Relaxed structures from a DFT study of interstitial H in amorphous In-Zn oxide (In:Zn = 1:5)

They can include metastable forms and reference structures, such as a clean host or a free molecule. Learned potentials proposed many of the starting structures, and made any amorphous part.

A periodic cell (HIn12O78Zn60, charge +1), relaxed in r2SCAN:
151
Lattice="12.1805 0 0 0 12.1805 0 0 0 12.1805" pbc="T T T"
O 4.838 10.466 0.201
Zn 1.161 12.006 0.256
O 9.487 1.401 0.411
O 0.876 1.766 0.773
Zn 5.037 2.643 0.764
Zn 8.981 9.124 0.904
Zn 6.541 10.866 0.936
O 8.704 7.176 1.063
O 4.268 0.897 1.237
In 1.241 4.149 1.21
O 1.063 6.269 1.22
Zn 7.803 1.032 1.284
O 11.176 3.895 1.323
Zn 2.954 6.66 1.287
Zn 10.678 6.968 1.257
O 11.036 8.987 1.384
In 11.075 1.775 1.534
Zn 7.716 4.406 1.527
O 6.784 2.646 1.638
O 3.37 3.537 1.574
O 4.081 8.21 1.593
O 1.794 10.837 1.65
O 6.112 5.632 1.707
Zn 0.912 9.059 1.692
Zn 3.642 10.166 1.709
O 7.271 9.302 1.887
Zn 2.676 1.725 2.034
Zn 7.031 7.318 2.155
O 9.487 11.473 2.596
O 6.777 12.041 2.614
Zn 4.647 4.671 2.726
Zn 10.787 10.077 3.05
Zn 4.941 0.267 3.097
O 10.86 6.373 3.081
Zn 10.535 4.434 3.157
O 8.577 4.112 3.341
O 1.017 4.265 3.315
O 3.323 5.942 3.251
Zn 0.664 6.317 3.289
O 1.622 8.172 3.309
Zn 7.035 2.522 3.542
Zn 3.662 7.851 3.517
O 3.901 10.81 3.55
O 10.921 1.869 3.575
In 7.87 10.454 3.599
Zn 1.866 11.275 3.601
O 1.928 1.107 3.676
Zn 9.603 0.528 4.087
O 5.756 3.898 4.146
O 7.446 6.903 4.054
Zn 9.433 7.135 4.129
O 0.155 10.405 4.107
O 9.441 9.101 4.181
In 0.554 2.632 4.499
Zn 7.265 5.07 4.569
O 4.819 1.054 4.906
O 8.006 1.604 4.925
Zn 2.532 5.106 4.887
O 11.081 4.056 5.17
O 4.481 8.251 5.175
O 6.721 9.95 5.243
Zn 4.721 10.288 5.241
O 0.956 6.378 5.349
Zn 6.4 7.919 5.302
In 1.001 8.607 5.265
In 9.375 3.028 5.64
O 2.603 3.164 5.618
Zn 4.631 3.431 5.632
O 9.931 11.664 5.641
In 2.841 0.924 5.739
O 2.019 11.136 5.809
O 9.964 6.957 6.042
In 12.036 11.487 5.968
Zn 6.355 0.954 6.096
O 0.49 1.337 6.121
Zn 9.859 9.054 6.072
O 4.061 5.331 6.26
O 8.07 4.53 6.37
In 11.626 5.577 6.544
O 11.737 9.316 6.583
Zn 3.71 7.219 6.67
O 2.159 8.332 7.033
O 5.639 2.582 7.12
O 7.107 7.664 7.108
O 4.589 10.674 7.144
Zn 7.204 9.873 7.154
Zn 2.783 10.205 7.394
O 9.926 2.146 7.484
O 7.153 12.036 7.46
In 9.247 0.018 7.567
Zn 2.324 3.323 7.609
In 8.634 6.267 7.566
Zn 11.928 2.17 7.719
O 2.939 1.275 7.831
Zn 7.155 3.526 7.803
O 0.535 4.042 7.756
O 9.121 9.875 7.817
O 11.326 11.731 8.006
Zn 4.808 5.05 8.074
O 10.565 5.704 8.401
Zn 11.086 9.882 8.365
O 4.378 6.939 8.537
Zn 1.024 8.317 8.649
Zn 5.6 11.322 8.625
Zn 4.577 1.967 8.695
O 6.704 5.251 8.824
O 1.622 10.338 8.939
O 3.672 3.746 8.974
Zn 2 0.164 9.126
In 6.302 7.502 9.112
O 6.569 9.641 9.146
O 0.521 1.441 9.408
Zn 9.637 2.48 9.508
O 7.692 2.647 9.473
Zn 0.136 4.805 9.532
O 1.22 6.574 9.647
O 8.53 7.379 9.64
O 9.334 0.455 9.736
O 11.514 8.67 9.701
H 4.191 9.151 9.709
Zn 8.46 9.459 9.719
Zn 10.5 7.043 9.823
Zn 11.388 0.073 9.856
O 5.293 0.595 9.891
Zn 3.112 6.895 9.975
Zn 7.267 0.879 10.21
O 11.013 3.456 10.396
Zn 6.968 4.095 10.523
O 3.691 8.788 10.454
Zn 2.151 9.996 10.811
Zn 3.342 4.174 10.858
Zn 0.492 2.436 11.009
O 2.519 11.935 11.011
O 1.455 4.075 11.253
O 6.216 7.271 11.259
O 5.253 3.806 11.41
O 9.357 9.884 11.355
Zn 8.15 6.689 11.477
Zn 0.719 6.897 11.545
Zn 11.417 9.575 11.547
Zn 4.365 0.012 11.58
O 10.97 6.33 11.586
O 11.61 11.56 11.614
O 3.515 6.045 11.673
Zn 9.424 11.847 11.668
O 8.282 4.726 11.84
Zn 10.239 4.462 11.863
O 1.103 8.806 11.913
O 7.366 12.089 11.873
Zn 4.995 8.566 12.018
Zn 5.376 5.689 12.111

A periodic cell (HIn12O78Zn60, charge +1), relaxed in HSE06:
151
Lattice="12.1805 0 0 0 12.1805 0 0 0 12.1805" pbc="T T T"
O 4.841 10.463 0.207
Zn 1.15 12.002 0.255
O 9.494 1.382 0.427
O 0.864 1.763 0.771
Zn 5.036 2.648 0.789
Zn 8.989 9.12 0.902
Zn 6.541 10.87 0.938
O 8.709 7.176 1.052
O 4.262 0.901 1.24
In 1.23 4.153 1.21
O 1.061 6.263 1.217
Zn 7.798 1.027 1.282
O 11.174 3.899 1.308
Zn 2.949 6.654 1.29
Zn 10.679 6.972 1.26
O 11.036 8.99 1.394
In 11.075 1.796 1.521
Zn 7.702 4.405 1.522
O 3.361 3.55 1.579
O 4.063 8.209 1.593
O 6.786 2.64 1.654
O 6.104 5.638 1.708
Zn 0.905 9.066 1.689
Zn 3.639 10.168 1.71
O 1.789 10.836 1.653
O 7.281 9.301 1.881
Zn 2.668 1.734 2.026
Zn 7.054 7.312 2.159
O 9.474 11.469 2.623
O 6.773 12.028 2.618
Zn 4.645 4.687 2.744
Zn 4.941 0.257 3.104
O 10.861 6.357 3.077
Zn 10.785 10.085 3.065
Zn 10.539 4.417 3.16
O 8.575 4.122 3.332
O 0.985 4.243 3.305
O 3.3 5.937 3.265
Zn 0.665 6.305 3.286
O 1.608 8.169 3.317
O 10.933 1.874 3.549
Zn 3.644 7.846 3.521
Zn 7.054 2.557 3.556
In 7.868 10.445 3.585
O 3.901 10.8 3.551
Zn 1.87 11.278 3.605
O 1.939 1.112 3.678
Zn 9.618 0.541 4.092
O 7.459 6.903 4.056
Zn 9.447 7.139 4.13
O 0.16 10.402 4.12
O 5.758 3.917 4.163
O 9.438 9.102 4.182
In 0.55 2.614 4.485
Zn 7.286 5.073 4.576
O 4.823 1.036 4.919
O 8.026 1.629 4.937
Zn 2.521 5.109 4.913
O 11.067 4.036 5.181
O 4.502 8.236 5.163
O 6.74 9.949 5.235
Zn 4.736 10.273 5.237
O 0.936 6.37 5.35
Zn 6.423 7.927 5.303
In 0.981 8.592 5.259
O 2.612 3.16 5.614
Zn 4.637 3.448 5.649
O 9.956 11.685 5.65
In 2.848 0.937 5.731
In 9.373 3.032 5.683
O 2.02 11.171 5.807
O 9.978 6.958 6.04
In 12.048 11.491 5.971
Zn 6.367 0.967 6.104
O 0.482 1.344 6.107
Zn 9.87 9.062 6.064
O 4.034 5.329 6.29
O 8.088 4.542 6.394
In 11.62 5.559 6.532
O 11.745 9.319 6.574
Zn 3.728 7.234 6.671
O 2.154 8.331 7.002
O 5.646 2.59 7.127
O 7.116 7.65 7.113
O 4.598 10.644 7.144
Zn 7.204 9.881 7.155
Zn 2.779 10.203 7.365
O 9.927 2.137 7.496
O 7.168 12.034 7.464
In 9.258 0.012 7.566
Zn 2.327 3.32 7.605
In 8.656 6.288 7.555
Zn 11.933 2.165 7.713
O 0.535 4.041 7.745
O 2.938 1.271 7.82
Zn 7.144 3.552 7.822
O 9.124 9.874 7.806
O 11.332 11.73 8.002
Zn 4.779 5.061 8.105
Zn 11.083 9.882 8.347
O 10.575 5.716 8.381
O 4.383 6.961 8.543
Zn 1.03 8.32 8.634
Zn 5.599 11.308 8.622
Zn 4.57 1.963 8.688
O 6.675 5.25 8.843
O 1.636 10.337 8.923
O 3.66 3.738 8.99
Zn 1.993 0.166 9.126
In 6.311 7.49 9.107
O 6.573 9.623 9.14
O 0.518 1.443 9.411
Zn 9.628 2.472 9.508
O 7.687 2.646 9.479
Zn 0.134 4.808 9.514
O 1.224 6.582 9.644
O 8.535 7.363 9.627
O 9.336 0.448 9.728
O 11.517 8.677 9.685
H 4.193 9.133 9.709
Zn 8.461 9.444 9.709
Zn 10.509 7.051 9.812
Zn 11.384 0.08 9.85
O 5.287 0.583 9.883
Zn 3.116 6.902 9.983
Zn 7.26 0.872 10.203
O 11.008 3.461 10.384
Zn 6.962 4.084 10.531
O 3.69 8.792 10.455
Zn 2.147 9.994 10.795
Zn 3.342 4.168 10.879
Zn 0.486 2.448 11.006
O 2.51 11.931 11.012
O 6.214 7.272 11.25
O 1.453 4.075 11.27
O 9.352 9.876 11.349
O 5.253 3.804 11.428
Zn 8.144 6.683 11.472
Zn 0.715 6.903 11.542
Zn 11.412 9.576 11.54
Zn 4.353 0.003 11.583
O 10.968 6.341 11.578
O 11.607 11.555 11.602
O 3.515 6.045 11.674
Zn 9.421 11.844 11.659
Zn 10.243 4.474 11.847
O 8.28 4.726 11.839
O 1.096 8.811 11.907
O 7.37 12.091 11.872
Zn 4.982 8.562 12.02
Zn 5.374 5.693 12.109

A periodic cell (HIn12O78Zn60, charge -1), relaxed in r2SCAN:
151
Lattice="12.1805 0 0 0 12.1805 0 0 0 12.1805" pbc="T T T"
Zn 1.153 12.006 0.24
O 4.909 10.529 0.285
O 9.431 1.387 0.356
Zn 4.971 2.691 0.738
O 0.872 1.795 0.753
Zn 9.019 9.13 0.906
Zn 6.667 10.863 0.898
Zn 7.666 1.11 1.069
O 8.708 7.174 1.056
In 1.206 4.158 1.186
O 1.072 6.279 1.228
O 4.27 0.936 1.28
O 11.143 3.912 1.261
Zn 2.972 6.683 1.298
Zn 10.68 6.951 1.251
In 11.045 1.776 1.423
O 11.06 8.963 1.405
Zn 7.719 4.434 1.474
O 6.733 2.694 1.589
O 3.318 3.561 1.573
O 4.135 8.209 1.573
O 1.806 10.862 1.642
O 6.119 5.649 1.73
Zn 0.92 9.089 1.696
Zn 3.63 10.131 1.669
O 7.331 9.321 1.929
Zn 2.65 1.733 2.021
Zn 7.037 7.346 2.165
O 9.515 11.404 2.6
O 6.825 12.074 2.56
Zn 4.62 4.676 2.701
Zn 4.975 0.167 3.067
Zn 10.494 4.398 3.128
O 10.83 6.351 3.089
Zn 10.771 10.005 3.111
O 8.532 4.116 3.268
O 0.978 4.259 3.295
O 3.341 5.973 3.272
Zn 0.652 6.329 3.259
O 1.657 8.182 3.293
O 10.941 1.878 3.46
Zn 7.044 2.512 3.483
Zn 3.726 7.896 3.516
O 3.901 10.724 3.513
Zn 1.92 11.244 3.591
O 1.952 1.083 3.667
In 7.899 10.479 3.652
Zn 9.6 0.573 3.99
O 5.69 3.833 4.106
O 7.42 6.937 4.072
O 0.192 10.389 4.07
Zn 9.42 7.131 4.184
O 9.453 9.088 4.316
In 0.54 2.608 4.45
Zn 7.193 5.077 4.48
O 7.979 1.573 4.869
Zn 2.524 5.129 4.887
O 4.848 0.626 5.007
O 11.006 3.986 5.143
O 4.53 8.307 5.181
In 1.022 8.603 5.245
O 0.938 6.367 5.285
O 6.733 10.071 5.317
Zn 4.721 10.41 5.29
Zn 6.488 8.045 5.387
O 2.645 3.149 5.563
O 9.981 11.774 5.568
In 2.845 0.91 5.713
In 9.295 2.983 5.705
Zn 4.643 3.566 5.693
O 2.07 11.071 5.809
In 12.04 11.479 5.887
O 0.525 1.315 6.06
O 9.918 6.838 6.1
Zn 6.377 0.947 6.159
O 7.85 4.398 6.24
O 3.986 5.354 6.319
Zn 9.829 8.959 6.276
In 11.622 5.506 6.464
O 11.75 9.319 6.55
Zn 3.821 7.288 6.682
O 2.125 8.248 7.048
O 5.553 2.538 7.092
O 7.087 7.474 7.117
Zn 6.934 10.262 7.331
O 4.702 10.45 7.307
Zn 2.819 10.095 7.401
O 9.952 2.096 7.476
In 9.339 12.095 7.542
Zn 2.338 3.279 7.573
In 8.529 6.064 7.554
O 7.236 0.076 7.658
Zn 11.938 2.097 7.694
O 0.536 3.952 7.696
O 8.978 9.929 7.726
O 2.908 1.275 7.783
Zn 7.049 3.503 7.826
O 11.417 11.742 7.959
Zn 4.705 5.079 8.184
H 9.43 4.804 8.42
O 11.574 6.308 8.373
Zn 0.878 7.611 8.416
Zn 11.982 9.973 8.402
O 4.413 6.988 8.538
Zn 4.566 1.829 8.678
O 6.577 5.186 8.883
O 1.664 10.504 8.893
O 3.647 3.665 8.99
In 6.342 7.531 9.108
Zn 2.049 0.244 9.174
O 6.678 9.622 9.253
Zn 4.956 10.573 9.291
O 0.523 1.447 9.416
O 7.6 2.551 9.448
Zn 9.559 2.484 9.465
Zn 0.308 4.83 9.489
O 8.59 7.355 9.632
Zn 8.649 9.441 9.602
O 9.394 0.438 9.694
O 11.596 8.737 9.743
Zn 11.372 0.092 9.847
O 5.126 0.357 9.841
Zn 7.145 0.602 9.779
O 1.565 6.507 9.838
Zn 10.514 7.138 9.775
Zn 3.304 7.289 10.085
O 10.99 3.486 10.309
O 3.921 9.141 10.318
Zn 6.945 4.018 10.523
Zn 2.203 9.966 10.728
Zn 3.315 4.34 10.799
Zn 0.453 2.476 10.978
O 2.52 11.953 11.047
O 1.436 4.094 11.235
O 6.252 7.306 11.265
O 5.215 3.857 11.416
O 9.373 9.879 11.35
Zn 8.175 6.705 11.455
Zn 0.75 6.95 11.543
Zn 11.442 9.609 11.542
O 10.993 6.38 11.554
O 11.6 11.598 11.624
Zn 9.339 11.85 11.578
Zn 4.359 0.044 11.652
O 3.581 6.139 11.689
O 7.303 12.099 11.711
Zn 10.253 4.512 11.769
O 8.28 4.728 11.795
Zn 5.01 8.662 11.928
O 1.16 8.849 11.928
Zn 5.421 5.733 12.113

A periodic cell (HIn12O78Zn60, charge -1), relaxed in HSE06:
151
Lattice="12.1805 0 0 0 12.1805 0 0 0 12.1805" pbc="T T T"
Zn 1.144 11.997 0.243
O 4.902 10.521 0.291
O 9.451 1.357 0.389
O 0.855 1.786 0.754
Zn 4.975 2.696 0.759
Zn 9.029 9.129 0.9
Zn 6.653 10.866 0.903
O 8.715 7.177 1.042
Zn 7.677 1.094 1.084
O 11.143 3.919 1.25
In 1.203 4.163 1.187
O 1.072 6.273 1.226
O 4.264 0.94 1.277
Zn 2.965 6.685 1.291
Zn 10.682 6.959 1.255
In 11.047 1.807 1.433
O 11.058 8.968 1.419
Zn 7.704 4.43 1.465
O 6.742 2.68 1.598
O 3.313 3.569 1.58
O 4.115 8.212 1.583
O 6.111 5.654 1.725
Zn 0.911 9.095 1.695
Zn 3.637 10.137 1.691
O 1.806 10.858 1.65
O 7.34 9.318 1.918
Zn 2.647 1.74 2.016
Zn 7.064 7.337 2.164
O 9.495 11.394 2.63
O 6.818 12.055 2.566
Zn 4.619 4.691 2.714
Zn 4.978 0.182 3.081
Zn 10.504 4.399 3.133
O 10.835 6.35 3.09
Zn 10.765 10.011 3.13
O 8.538 4.131 3.252
O 0.939 4.235 3.28
O 3.312 5.96 3.279
Zn 0.658 6.316 3.26
O 1.641 8.183 3.309
O 10.945 1.88 3.457
Zn 7.059 2.549 3.495
Zn 3.7 7.875 3.521
O 3.907 10.739 3.534
In 7.887 10.46 3.638
Zn 1.915 11.251 3.597
O 1.951 1.091 3.667
Zn 9.605 0.574 3.998
O 5.699 3.859 4.113
O 7.435 6.937 4.07
O 0.191 10.388 4.084
Zn 9.436 7.137 4.194
O 9.445 9.09 4.325
In 0.538 2.595 4.443
Zn 7.218 5.079 4.483
O 8 1.597 4.869
Zn 2.522 5.127 4.914
O 4.844 0.725 4.989
O 11.002 3.978 5.158
O 4.538 8.274 5.175
In 0.998 8.587 5.246
O 0.927 6.356 5.29
O 6.735 10.059 5.304
Zn 4.721 10.353 5.286
Zn 6.498 8.032 5.388
O 2.647 3.15 5.557
O 10.003 11.795 5.583
In 2.85 0.92 5.706
In 9.305 2.981 5.728
Zn 4.648 3.55 5.689
O 2.066 11.102 5.805
In 12.048 11.489 5.889
O 0.524 1.322 6.051
O 9.932 6.836 6.106
Zn 6.379 0.967 6.155
O 7.874 4.399 6.244
O 3.98 5.342 6.332
Zn 9.837 8.976 6.276
In 11.622 5.494 6.463
O 11.757 9.326 6.547
Zn 3.812 7.279 6.689
O 2.112 8.245 7.033
O 5.567 2.555 7.107
O 7.094 7.455 7.118
Zn 6.944 10.274 7.32
O 4.685 10.448 7.29
Zn 2.798 10.1 7.378
O 9.954 2.097 7.484
In 8.543 6.071 7.54
In 9.346 12.098 7.544
O 7.25 0.078 7.639
Zn 2.346 3.277 7.569
Zn 11.943 2.099 7.688
O 0.544 3.951 7.69
O 8.983 9.942 7.726
O 2.912 1.275 7.772
Zn 7.061 3.519 7.836
O 11.419 11.751 7.955
Zn 4.7 5.074 8.191
H 9.422 4.815 8.416
O 11.57 6.291 8.362
Zn 0.866 7.605 8.418
Zn 11.989 9.989 8.395
O 4.424 6.988 8.538
Zn 4.564 1.827 8.672
O 6.571 5.184 8.89
O 1.668 10.514 8.883
O 3.643 3.664 9
In 6.35 7.516 9.101
Zn 2.042 0.252 9.172
O 6.67 9.601 9.226
Zn 4.955 10.558 9.273
O 0.522 1.457 9.419
O 7.599 2.549 9.455
Zn 9.556 2.479 9.465
Zn 0.306 4.826 9.477
O 8.596 7.354 9.626
Zn 8.634 9.432 9.596
O 9.397 0.435 9.691
O 11.617 8.725 9.715
Zn 11.372 0.106 9.84
O 5.125 0.347 9.839
Zn 7.141 0.606 9.79
O 1.564 6.501 9.833
Zn 10.52 7.135 9.768
Zn 3.307 7.281 10.075
O 10.987 3.489 10.307
O 3.91 9.138 10.316
Zn 6.94 4.012 10.525
Zn 2.199 9.97 10.719
Zn 3.316 4.333 10.813
Zn 0.447 2.484 10.983
O 2.509 11.952 11.048
O 1.439 4.089 11.254
O 6.246 7.308 11.253
O 9.377 9.87 11.34
O 5.217 3.857 11.431
Zn 8.166 6.702 11.447
Zn 0.752 6.951 11.537
Zn 11.442 9.601 11.522
O 10.995 6.388 11.551
O 11.608 11.58 11.6
Zn 9.348 11.845 11.573
Zn 4.344 0.028 11.652
O 3.581 6.145 11.688
O 7.316 12.093 11.719
Zn 10.254 4.525 11.76
O 8.278 4.73 11.792
Zn 4.987 8.656 11.928
O 1.152 8.851 11.925
Zn 5.418 5.738 12.108

A periodic cell (HIn12O78Zn60, charge -1), relaxed in r2SCAN:
151
Lattice="12.1805 0 0 0 12.1805 0 0 0 12.1805" pbc="T T T"
Zn 1.154 11.955 0.24
O 4.906 10.535 0.288
O 9.414 1.428 0.37
O 0.862 1.74 0.796
Zn 4.964 2.716 0.76
Zn 8.996 9.105 0.947
Zn 6.683 10.882 0.865
Zn 7.639 1.178 1.079
O 8.701 7.158 1.055
In 1.179 4.149 1.177
O 1.047 6.274 1.185
Zn 10.682 6.926 1.224
O 4.254 0.954 1.267
O 11.135 3.888 1.278
Zn 2.941 6.665 1.309
O 11.055 8.953 1.401
In 11.024 1.752 1.475
Zn 7.703 4.489 1.522
O 6.709 2.746 1.646
O 3.319 3.587 1.593
O 4.099 8.2 1.553
Zn 0.918 9.059 1.628
O 1.824 10.817 1.632
O 6.084 5.684 1.737
Zn 3.668 10.14 1.71
O 7.307 9.341 1.949
Zn 2.646 1.759 2.037
Zn 7.027 7.36 2.177
O 6.842 12.103 2.54
O 9.579 11.495 2.605
Zn 4.636 4.692 2.756
Zn 5.004 0.235 3.067
O 10.845 6.349 3.067
Zn 10.819 10.063 3.083
Zn 10.527 4.387 3.166
O 1.657 8.158 3.236
O 8.55 4.156 3.301
O 0.932 4.257 3.263
O 3.317 5.963 3.3
Zn 0.658 6.295 3.27
O 10.926 1.971 3.512
Zn 7.082 2.577 3.531
Zn 3.736 7.873 3.501
O 3.923 10.802 3.53
In 7.936 10.545 3.618
Zn 1.929 11.286 3.579
O 1.946 1.125 3.689
Zn 9.632 0.615 4.041
O 7.481 6.95 4.064
O 0.23 10.427 4.068
O 5.751 3.914 4.169
Zn 9.472 7.173 4.153
O 9.48 9.142 4.257
In 0.553 2.667 4.504
Zn 7.28 5.114 4.58
O 8.016 1.626 4.911
O 4.877 0.812 4.967
Zn 2.542 5.211 4.989
O 4.676 8.329 5.069
O 11.052 4.054 5.228
In 1.022 8.589 5.177
O 0.912 6.356 5.3
Zn 6.641 8.142 5.339
O 6.788 10.16 5.305
Zn 4.768 10.383 5.259
O 2.635 3.215 5.607
O 10.037 11.811 5.598
In 2.875 0.967 5.711
Zn 4.661 3.566 5.707
In 9.381 2.985 5.76
O 2.106 11.155 5.816
In 12.094 11.5 5.941
O 0.519 1.37 6.113
O 9.852 6.944 6.093
Zn 6.402 0.97 6.162
Zn 9.864 9.026 6.223
O 4.066 5.379 6.335
O 7.999 4.448 6.365
O 11.803 9.359 6.489
In 11.535 5.604 6.607
Zn 4.118 7.326 6.628
O 2.371 8.281 6.82
O 5.583 2.564 7.119
O 6.94 7.483 7.118
O 4.746 10.459 7.278
Zn 2.853 10.137 7.355
Zn 6.951 10.295 7.354
O 9.983 2.1 7.547
Zn 2.339 3.319 7.617
In 8.5 6.177 7.613
In 9.373 12.075 7.568
O 7.263 0.116 7.665
Zn 11.957 2.176 7.739
H 11.965 7.168 7.667
O 8.948 9.921 7.671
O 2.903 1.29 7.795
O 0.558 4.063 7.802
Zn 7.108 3.47 7.851
O 11.429 11.6 8.006
Zn 1.307 7.348 8.067
Zn 4.798 5.079 8.193
Zn 11.995 9.75 8.403
O 10.344 5.473 8.453
O 4.406 6.967 8.573
Zn 4.567 1.834 8.677
O 6.693 5.184 8.87
O 1.647 10.395 8.852
O 3.692 3.688 8.988
Zn 2.014 0.183 9.123
In 6.317 7.634 9.156
O 6.713 9.692 9.291
Zn 4.966 10.579 9.289
O 0.521 1.415 9.412
Zn 9.577 2.403 9.55
O 7.627 2.542 9.49
Zn 0.174 4.674 9.627
O 8.504 7.348 9.623
Zn 8.841 9.398 9.585
O 9.399 0.387 9.713
O 1.42 6.456 9.728
Zn 10.532 6.978 9.681
O 11.036 8.825 9.735
Zn 11.39 0.006 9.839
O 5.1 0.354 9.829
Zn 7.129 0.586 9.77
Zn 3.249 7.249 10.094
O 3.91 9.105 10.306
O 10.997 3.353 10.441
Zn 6.95 4.012 10.545
Zn 2.2 9.945 10.707
Zn 3.308 4.295 10.8
Zn 0.479 2.339 11.049
O 2.502 11.92 11.012
O 1.434 4.016 11.236
O 6.214 7.304 11.294
O 5.212 3.873 11.424
Zn 8.152 6.708 11.448
O 9.228 9.956 11.45
O 10.986 6.311 11.518
Zn 0.708 6.937 11.502
Zn 11.311 9.611 11.548
Zn 4.344 0.046 11.647
O 11.592 11.588 11.641
Zn 9.286 11.893 11.611
O 7.232 0.017 11.722
O 3.507 6.117 11.668
Zn 10.204 4.455 11.818
O 8.257 4.734 11.828
O 1.055 8.842 11.819
Zn 4.991 8.674 11.938
Zn 5.369 5.744 12.125

A periodic cell (HIn12O78Zn60, charge -1), relaxed in HSE06:
151
Lattice="12.1805 0 0 0 12.1805 0 0 0 12.1805" pbc="T T T"
Zn 1.146 11.952 0.243
O 4.9 10.531 0.295
O 9.43 1.401 0.408
O 0.85 1.741 0.793
Zn 4.967 2.723 0.777
Zn 9.004 9.112 0.947
Zn 6.669 10.887 0.874
O 8.711 7.165 1.042
Zn 7.648 1.159 1.099
In 1.178 4.161 1.175
O 1.05 6.272 1.184
Zn 10.687 6.938 1.227
O 4.247 0.96 1.266
O 11.137 3.905 1.266
Zn 2.937 6.669 1.303
O 11.056 8.959 1.413
In 11.033 1.794 1.473
Zn 7.69 4.481 1.514
O 3.313 3.598 1.595
O 4.079 8.207 1.56
Zn 0.911 9.069 1.633
O 1.821 10.82 1.642
O 6.715 2.733 1.653
O 6.08 5.688 1.732
Zn 3.668 10.149 1.724
O 7.311 9.335 1.942
Zn 2.642 1.769 2.032
Zn 7.056 7.349 2.178
O 9.547 11.469 2.634
O 6.831 12.085 2.552
Zn 4.637 4.711 2.767
Zn 4.999 0.242 3.08
O 10.85 6.35 3.069
Zn 10.809 10.063 3.108
Zn 10.534 4.392 3.168
O 0.903 4.235 3.25
O 8.554 4.166 3.289
O 3.295 5.955 3.307
Zn 0.662 6.283 3.272
O 1.642 8.157 3.253
O 10.932 1.965 3.499
Zn 7.09 2.608 3.541
Zn 3.713 7.86 3.505
O 3.925 10.807 3.547
In 7.92 10.521 3.612
Zn 1.923 11.291 3.588
O 1.948 1.132 3.689
Zn 9.635 0.613 4.037
O 7.494 6.946 4.064
O 0.229 10.421 4.082
O 5.757 3.938 4.177
Zn 9.483 7.175 4.164
O 9.471 9.138 4.273
In 0.548 2.652 4.493
Zn 7.303 5.112 4.587
O 8.032 1.646 4.91
O 4.868 0.881 4.959
Zn 2.536 5.205 5.007
O 4.684 8.297 5.063
O 11.046 4.039 5.236
In 0.998 8.572 5.18
O 0.899 6.345 5.308
Zn 6.646 8.122 5.346
O 6.789 10.143 5.298
Zn 4.771 10.336 5.258
O 2.635 3.212 5.601
O 10.058 11.84 5.607
In 2.874 0.975 5.706
Zn 4.662 3.553 5.702
In 9.387 2.978 5.777
O 2.097 11.182 5.813
In 12.098 11.504 5.942
O 0.517 1.375 6.101
O 9.857 6.934 6.102
Zn 6.403 0.987 6.157
Zn 9.871 9.023 6.232
O 4.052 5.366 6.349
O 8.021 4.444 6.374
O 11.809 9.361 6.488
In 11.525 5.589 6.605
Zn 4.11 7.314 6.63
O 2.362 8.274 6.8
O 5.59 2.574 7.128
O 6.957 7.463 7.121
Zn 2.831 10.134 7.333
Zn 6.963 10.306 7.347
O 4.727 10.454 7.267
O 9.986 2.099 7.55
O 7.277 0.118 7.647
Zn 2.347 3.323 7.612
In 8.509 6.171 7.616
In 9.381 12.075 7.565
Zn 11.962 2.174 7.73
H 11.951 7.164 7.652
O 8.957 9.933 7.671
O 2.903 1.292 7.785
O 0.562 4.065 7.799
Zn 7.114 3.473 7.859
Zn 1.308 7.311 8.04
O 11.432 11.611 7.997
Zn 4.8 5.078 8.2
O 10.345 5.479 8.445
Zn 11.994 9.765 8.399
O 4.424 6.971 8.572
Zn 4.562 1.832 8.671
O 1.649 10.405 8.844
O 6.698 5.178 8.871
O 3.69 3.69 8.995
Zn 2.008 0.19 9.121
In 6.328 7.629 9.149
O 6.71 9.678 9.267
Zn 4.968 10.569 9.272
O 0.519 1.423 9.413
Zn 9.577 2.398 9.543
O 7.628 2.54 9.496
Zn 0.178 4.671 9.622
O 8.504 7.343 9.618
Zn 8.842 9.392 9.582
O 9.402 0.385 9.707
O 1.431 6.463 9.721
Zn 10.531 6.985 9.678
O 11.044 8.826 9.726
Zn 11.388 0.018 9.831
O 5.101 0.347 9.828
Zn 7.128 0.59 9.782
Zn 3.261 7.248 10.086
O 3.902 9.107 10.306
O 10.994 3.355 10.438
Zn 6.95 4.006 10.547
Zn 2.196 9.95 10.697
Zn 3.31 4.295 10.81
Zn 0.478 2.35 11.048
O 2.492 11.923 11.013
O 1.435 4.019 11.246
O 6.207 7.308 11.281
O 5.216 3.874 11.434
Zn 8.14 6.707 11.445
O 9.232 9.952 11.445
O 10.995 6.319 11.511
Zn 0.714 6.945 11.495
Zn 11.311 9.611 11.541
Zn 4.331 0.035 11.647
O 11.599 11.579 11.622
Zn 9.293 11.891 11.607
O 7.245 0.013 11.732
O 3.51 6.123 11.667
Zn 10.208 4.472 11.804
O 8.256 4.737 11.825
O 1.056 8.845 11.821
Zn 4.971 8.671 11.938
Zn 5.369 5.748 12.119
